Relaxed crystal structures

HfZr2Ni (Cmcm), relaxed in r2SCAN:
{"group": "Cmcm", "cell": {"a": 3.208, "b": 10.641, "c": 9.184}, "sites": [["Hf", "4c", 0, 0.0808, 0.25], ["Zr", "8f", 0, 0.368, 0.0524], ["Ni", "4c", 0, 0.7725, 0.25]]}
